Relaxed surfaces of HgF3H3O (P21/m)

Miller indices refer to the conventional cell with roughly a = 3.6 Å, b = 4.1 Å, c = 10.2 Å, beta = 90.8°. A slab's termination, or an adsorbate's site, needn't be the most stable one. Unless it was free, the lattice is the bulk crystal's, which may come from another functional.

A (001) slab (12 F, 12 H, 4 Hg and 4 O atoms), relaxed in r2SCAN+rVV10:
32
Lattice="4.1346 0 0 0 3.6124 0 0 0 32.5456" pbc="T T F"
F 1.034 0.168 7.041
H 2.303 2.918 7.313
H 3.899 2.918 7.313
O 3.101 2.456 7.695
H 1.034 0.731 8.059
F 1.034 1.133 9.099
Hg 3.101 2.897 9.807
F 3.101 1.001 11.204
F 1.034 2.853 11.183
Hg 1.034 0.935 12.583
F 3.101 2.738 13.27
H 3.101 3.156 14.287
O 1.034 1.473 14.67
H 0.245 1.017 15.074
H 1.822 1.017 15.074
F 3.101 0.127 15.311
F 1.034 0.313 17.235
H 2.312 3.036 17.471
H 3.89 3.036 17.471
O 3.101 2.58 17.876
H 1.034 0.897 18.259
F 1.034 1.315 19.276
Hg 3.101 3.117 19.962
F 1.034 3.052 21.342
F 3.101 1.199 21.363
Hg 1.034 1.155 22.739
F 3.101 2.919 23.447
H 3.101 3.322 24.487
O 1.034 1.597 24.851
H 0.235 1.134 25.233
H 1.832 1.134 25.233
F 3.101 0.272 25.505

A (001) slab (18 F, 18 H, 6 Hg and 6 O atoms), relaxed in r2SCAN+rVV10 with the first 18 atoms held:
48
Lattice="4.1346 0 0 0 3.6124 0 0 0 42.7116" pbc="T T F"
F 3.101 0.134 15.31
F 1.034 0.306 17.236
H 2.312 3.029 17.472
H 3.89 3.029 17.472
O 3.101 2.571 17.874
H 1.034 0.886 18.261
F 1.034 1.299 19.28
Hg 3.101 3.088 19.966
F 1.034 3.026 21.346
F 3.101 1.173 21.366
Hg 1.034 1.112 22.745
F 3.101 2.9 23.431
H 3.101 3.314 24.451
O 1.034 1.629 24.838
H 0.245 1.171 25.24
H 1.822 1.171 25.24
F 3.101 0.281 25.476
F 1.034 0.453 27.402
F 1.034 0.166 7.045
H 2.304 2.914 7.312
H 3.898 2.914 7.312
O 3.101 2.452 7.696
H 1.034 0.729 8.061
F 1.034 1.134 9.1
Hg 3.101 2.901 9.807
F 3.101 1.005 11.205
F 1.034 2.857 11.181
Hg 1.034 0.937 12.583
F 3.101 2.74 13.271
H 3.101 3.161 14.285
O 1.034 1.477 14.669
H 0.245 1.02 15.073
H 1.823 1.02 15.073
H 2.312 3.179 27.639
H 3.89 3.179 27.639
O 3.101 2.723 28.043
H 1.034 1.039 28.426
F 1.034 1.459 29.44
Hg 3.101 3.262 30.128
F 3.101 1.343 31.531
F 1.034 3.195 31.506
Hg 1.034 1.299 32.904
F 3.101 3.065 33.611
H 3.101 3.47 34.651
O 1.034 1.747 35.016
H 0.236 1.286 35.399
H 1.831 1.286 35.399
F 3.101 0.421 35.667
